Relaxed structures from a DFT study of these cases:
- the reaction In* + 3 F* + 2 Hhfac(g) → In vacancy + InF(hfac)2(g) + 2 HF(g) at a top In atom (originally bonded to 6 F) on InF3(01-12)
- the reaction In* + 3 F* → In vacancy + InF3(g) at a top In atom (originally bonded to 6 F) on InF3(01-12)
- the reaction In(hfac)2* + F* → In vacancy + InF(hfac)2(g) at a top In atom (originally bonded to 6 F) on InF3(01-12)
- the reaction In(hfac)* + F* + Hhfac(g) → In(hfac)2* + HF(g) at a top In atom (originally bonded to 6 F) on InF3(01-12)
- the etch reaction InF3(s) + 2 Hhfac(g) → InF(hfac)2(g) + 2 HF(g) of bulk InF3 (R-3c)
- a top In atom (originally bonded to 6 F) carrying 2 hfac (the surface has 2 F fewer) on InF3(01-12)
- a top In atom (originally bonded to 6 F) carrying 1 hfac (the surface has 1 F fewer) on InF3(01-12)
- the vacancy left by removing a top In atom (originally bonded to 6 F) and 3 F on InF3(01-12)

They can include metastable forms and reference structures, such as a clean host or a free molecule. Learned potentials proposed many of the starting structures, and made any amorphous part.

A slab (C10F82H2In24O4), relaxed in r2SCAN+rVV10 with the first 24 atoms held:
122
Lattice="11.4597 0 0 5.7299 10.2496 0 0 0 30" pbc="T T F"
F 4.925 1.24 6.003
F 10.655 1.24 6.003
F 7.801 6.435 6
F 13.531 6.436 6
F 10.554 8.828 6.565
F 16.284 8.828 6.565
F 7.689 9.105 6.56
F 13.419 9.105 6.56
F 5.389 3.709 6.727
F 11.118 3.709 6.727
F 2.524 3.971 6.723
F 8.254 3.971 6.723
In 0.406 0.037 7.272
In 6.136 0.037 7.272
F 1.966 1.437 7.312
F 7.696 1.437 7.312
In 3.796 2.465 7.317
In 9.526 2.465 7.317
In 6.662 5.218 7.319
In 12.392 5.218 7.319
F 4.825 6.239 7.313
F 10.555 6.239 7.314
In 9 7.645 7.278
In 14.73 7.645 7.277
F 4.702 0.975 8.472
F 10.448 0.989 8.48
F 7.569 6.712 8.467
F 13.291 6.717 8.466
F 9.631 8.356 9.136
F 15.373 8.369 9.121
F 6.77 9.602 9.147
F 12.481 9.557 9.109
F 3.709 3.359 9.184
F 9.508 3.363 9.189
F 6.619 4.304 9.178
F 12.346 4.321 9.208
F 5.848 6.776 10.509
F 8.756 0.847 10.611
F 3.009 0.868 10.586
F 5.978 1.758 10.6
F 8.808 5.901 10.631
F 14.532 5.902 10.641
F 11.574 6.71 10.585
F 11.71 1.746 10.697
In 9.843 2.55 11.081
In 4.117 2.553 11.061
In 6.945 5.108 11.086
In 12.707 5.067 11.137
In 9.807 7.642 11.096
In 15.526 7.661 11.091
In 6.964 10.242 11.147
In 12.663 10.237 11.073
F 13.636 8.442 11.405
F 8.044 3.421 11.564
F 5.101 4.296 11.556
F 8.009 8.525 11.62
F 10.867 9.347 11.598
F 16.631 9.343 11.607
F 2.328 3.388 11.704
F 10.912 4.203 11.729
F 4.404 1.72 12.94
F 7.065 0.702 13.023
F 10.087 1.76 13.02
F 7.194 6.012 12.952
F 4.445 6.919 13.003
F 10.077 6.91 13.027
F 13.04 5.76 13.081
F 1.467 0.637 13.155
F 6.451 3.489 13.638
F 14.75 9.181 13.621
F 9.018 4.177 14.139
F 12.133 3.298 14.178
F 3.71 4.157 14.406
F 9.067 9.121 14.394
F 12.016 8.52 14.545
In 4.971 2.561 14.75
In 10.303 2.707 14.835
In 7.226 5.065 14.795
In 13.325 10.09 14.835
In 15.788 7.855 14.861
F 5.778 9.344 14.855
In 13.277 4.897 14.968
In 10.253 7.495 14.991
In 1.828 0.105 15.127
F 3.226 1.586 15.347
F 8.785 1.428 15.416
F 11.386 5.788 15.368
F 5.831 6.538 15.395
F 14.357 6.558 15.549
F 5.996 0.954 15.581
F 8.56 6.417 15.623
F 6.11 3.819 16.076
F 14.578 9.062 16.153
O 11.848 1.561 16.292
O 9.597 3.638 16.606
F 13.278 3.944 16.707
O 7.83 8.985 16.754
O 10.568 8.189 16.962
C 11.908 1.94 17.518
F 2.711 1.135 17.699
F 5.394 8.684 17.682
C 9.873 3.339 17.792
C 7.743 8.31 17.799
F 6.069 6.675 18.138
C 10.124 7.802 18.082
C 10.957 2.617 18.267
F 8.056 4.775 18.303
C 6.33 7.974 18.33
C 1.649 1.521 18.398
F 11.623 6.047 18.52
C 8.813 7.791 18.534
C 8.865 3.861 18.832
C 11.221 7.238 19.002
F 12.276 8.054 19.027
F 1.272 0.477 19.173
F 2.021 2.503 19.209
H 11.133 2.664 19.332
F 8.117 2.835 19.266
H 8.602 7.332 19.488
F 6.215 8.22 19.639
F 9.476 4.404 19.895
F 10.805 7.053 20.261

A slab (C10F82H2In24O4), relaxed in r2SCAN+rVV10 with the first 24 atoms held:
122
Lattice="11.4597 0 0 5.7299 10.2496 0 0 0 30" pbc="T T F"
F 4.925 1.24 6.003
F 10.655 1.24 6.003
F 7.801 6.435 6
F 13.531 6.436 6
F 10.554 8.828 6.565
F 16.284 8.828 6.565
F 7.689 9.105 6.56
F 13.419 9.105 6.56
F 5.389 3.709 6.727
F 11.118 3.709 6.727
F 2.524 3.971 6.723
F 8.254 3.971 6.723
In 0.406 0.037 7.272
In 6.136 0.037 7.272
F 1.966 1.437 7.312
F 7.696 1.437 7.312
In 3.796 2.465 7.317
In 9.526 2.465 7.317
In 6.662 5.218 7.319
In 12.392 5.218 7.319
F 4.825 6.239 7.313
F 10.555 6.239 7.314
In 9 7.645 7.278
In 14.73 7.645 7.277
F 4.728 0.985 8.475
F 10.459 0.999 8.485
F 7.563 6.715 8.465
F 13.279 6.729 8.459
F 9.624 8.362 9.136
F 15.356 8.375 9.123
F 6.789 9.57 9.115
F 12.477 9.555 9.116
F 3.696 3.303 9.221
F 9.495 3.398 9.168
F 6.626 4.301 9.179
F 12.331 4.342 9.219
F 8.705 0.904 10.541
F 5.844 6.786 10.502
F 3.033 0.866 10.599
F 8.803 5.919 10.623
F 14.506 5.917 10.631
F 11.577 6.742 10.61
F 5.933 1.77 10.701
F 11.703 1.764 10.668
In 9.834 2.572 11.042
In 6.933 5.118 11.081
In 9.797 7.658 11.103
In 15.52 7.663 11.091
In 6.957 10.245 11.084
In 12.657 10.244 11.073
In 4.081 2.557 11.156
In 12.69 5.083 11.156
F 5.076 4.319 11.542
F 13.654 8.48 11.471
F 16.609 9.376 11.534
F 8.064 3.472 11.609
F 8.002 8.543 11.621
F 10.858 9.367 11.603
F 2.29 3.395 11.733
F 10.889 4.221 11.728
F 7.26 6.048 12.925
F 1.533 0.704 13.03
F 7.077 0.715 13.021
F 9.977 1.8 12.968
F 4.402 6.893 12.985
F 4.3 1.818 13.142
F 13.026 5.746 13.1
F 10.07 6.986 13.057
F 6.424 3.619 13.626
F 14.911 9.304 13.646
F 12.135 3.35 14.257
F 6.289 8.585 14.365
F 9.265 9.354 14.408
F 12.113 8.55 14.55
F 3.677 4.084 14.576
F 9.123 4.202 14.611
In 7.277 5.171 14.787
In 4.402 7.862 14.841
In 13.391 10.137 14.83
In 10.34 2.537 14.853
In 5.084 2.652 14.873
In 7.442 10.2 14.936
In 13.236 4.963 15.033
In 10.306 7.621 15.004
F 11.271 0.697 15.317
F 8.549 1.638 15.433
F 11.376 5.89 15.411
F 14.287 6.699 15.423
F 5.893 0.888 15.52
F 5.663 6.316 15.499
F 8.5 6.67 15.529
O 2.512 1.679 15.97
F 6.417 3.791 16.096
F 14.687 9.146 16.124
O 10.875 2.919 16.839
O 8 9.189 16.757
F 13.553 4.277 16.866
O 10.626 8.158 17.032
C 2.336 1.866 17.22
F 5.477 8.695 17.246
F 4.574 2.652 17.258
C 7.784 8.424 17.724
C 11.364 2.29 17.809
C 1.202 1.839 18.031
C 3.655 1.979 18.005
C 10.097 7.714 18.089
F 4.159 0.76 18.238
C 6.33 8.28 18.206
F 11.689 6.016 18.454
F 6.024 7.024 18.52
C 8.755 7.743 18.457
F 9.373 1.32 18.569
C 10.36 2.135 18.971
C 11.11 7.061 19.049
H 1.42 1.658 19.076
F 3.551 2.621 19.154
F 9.821 3.317 19.286
F 6.117 9.05 19.281
H 8.453 7.221 19.353
F 12.061 7.947 19.368
F 10.896 1.615 20.082
F 10.542 6.634 20.186

A slab (C10F82H2In24O4), relaxed in r2SCAN+rVV10 with the first 24 atoms held:
122
Lattice="11.4597 0 0 5.7299 10.2496 0 0 0 30" pbc="T T F"
F 4.925 1.24 6.003
F 10.655 1.24 6.003
F 7.801 6.435 6
F 13.531 6.436 6
F 10.554 8.828 6.565
F 16.284 8.828 6.565
F 7.689 9.105 6.56
F 13.419 9.105 6.56
F 5.389 3.709 6.727
F 11.118 3.709 6.727
F 2.524 3.971 6.723
F 8.254 3.971 6.723
In 0.406 0.037 7.272
In 6.136 0.037 7.272
F 1.966 1.437 7.312
F 7.696 1.437 7.312
In 3.796 2.465 7.317
In 9.526 2.465 7.317
In 6.662 5.218 7.319
In 12.392 5.218 7.319
F 4.825 6.239 7.313
F 10.555 6.239 7.314
In 9 7.645 7.278
In 14.73 7.645 7.277
F 4.724 0.972 8.474
F 10.5 1.041 8.499
F 7.549 6.728 8.461
F 13.27 6.732 8.454
F 9.624 8.377 9.127
F 15.351 8.378 9.122
F 12.464 9.535 9.113
F 6.785 9.614 9.143
F 3.694 3.249 9.248
F 9.454 3.399 9.165
F 6.636 4.295 9.169
F 12.338 4.304 9.191
F 8.681 0.906 10.469
F 5.839 6.805 10.495
F 8.803 5.929 10.594
F 14.481 5.911 10.59
F 11.584 6.757 10.576
F 3.027 0.864 10.712
F 5.931 1.756 10.731
F 11.679 1.753 10.791
In 9.784 2.569 11.036
In 6.935 5.14 11.057
In 12.667 5.071 11.111
In 15.502 7.64 11.087
In 9.805 7.661 11.084
In 6.945 10.226 11.144
In 12.66 10.228 11.066
In 4.1 2.555 11.222
F 5.074 4.347 11.483
F 13.645 8.46 11.463
F 8.023 3.487 11.645
F 10.808 4.284 11.587
F 7.989 8.497 11.593
F 16.595 9.335 11.568
F 10.859 9.367 11.621
F 2.319 3.441 11.743
F 9.806 1.777 12.95
F 7.275 6.048 12.911
F 4.299 6.736 12.95
F 7.202 0.679 12.999
F 12.966 5.764 13.065
F 10.083 7.023 13.051
F 1.526 0.473 13.153
F 4.31 1.921 13.25
F 12.021 3.29 13.7
F 6.219 3.696 13.674
F 14.923 9.112 13.675
F 9.167 4.183 14.54
F 12.185 8.526 14.494
F 9.19 9.377 14.517
F 6.115 8.355 14.642
In 10.393 2.546 14.778
In 7.314 5.141 14.756
In 13.498 10.111 14.821
In 12.93 4.739 14.881
In 15.662 7.538 14.863
F 3.263 3.701 15.043
In 10.333 7.704 14.98
F 11.182 0.677 15.089
In 5.099 2.651 15.067
In 7.292 9.978 15.097
F 6.031 0.836 15.441
F 5.454 5.945 15.357
F 11.337 5.948 15.427
F 8.721 1.557 15.549
F 8.526 6.665 15.458
F 14.147 6.281 15.553
F 6.705 3.708 16.103
F 14.64 8.891 16.138
F 11.709 3.46 16.165
O 2.204 1.278 16.408
O 7.881 8.864 16.883
O 10.696 8.345 16.961
O 4.664 2.43 17.12
F 11.324 0.355 17.534
F 5.524 7.836 17.508
C 1.905 1.639 17.58
C 7.896 8.004 17.782
F 6.659 6.015 17.859
C 3.99 2.785 18.107
C 10.322 7.817 18.05
C 6.571 7.317 18.17
C 0.665 1.076 18.315
F 12.357 6.639 18.299
C 2.661 2.482 18.383
C 9.03 7.564 18.482
F 11.402 2.06 18.857
C 11.501 7.43 18.959
F 6.053 3.502 19.053
F 4.386 4.894 19.079
C 4.739 3.598 19.187
F 1.078 0.271 19.316
H 2.255 2.778 19.339
F 12.159 8.537 19.328
H 8.886 6.972 19.373
F 6.322 7.416 19.478
F 11.115 6.786 20.069
F 4.41 3.195 20.426
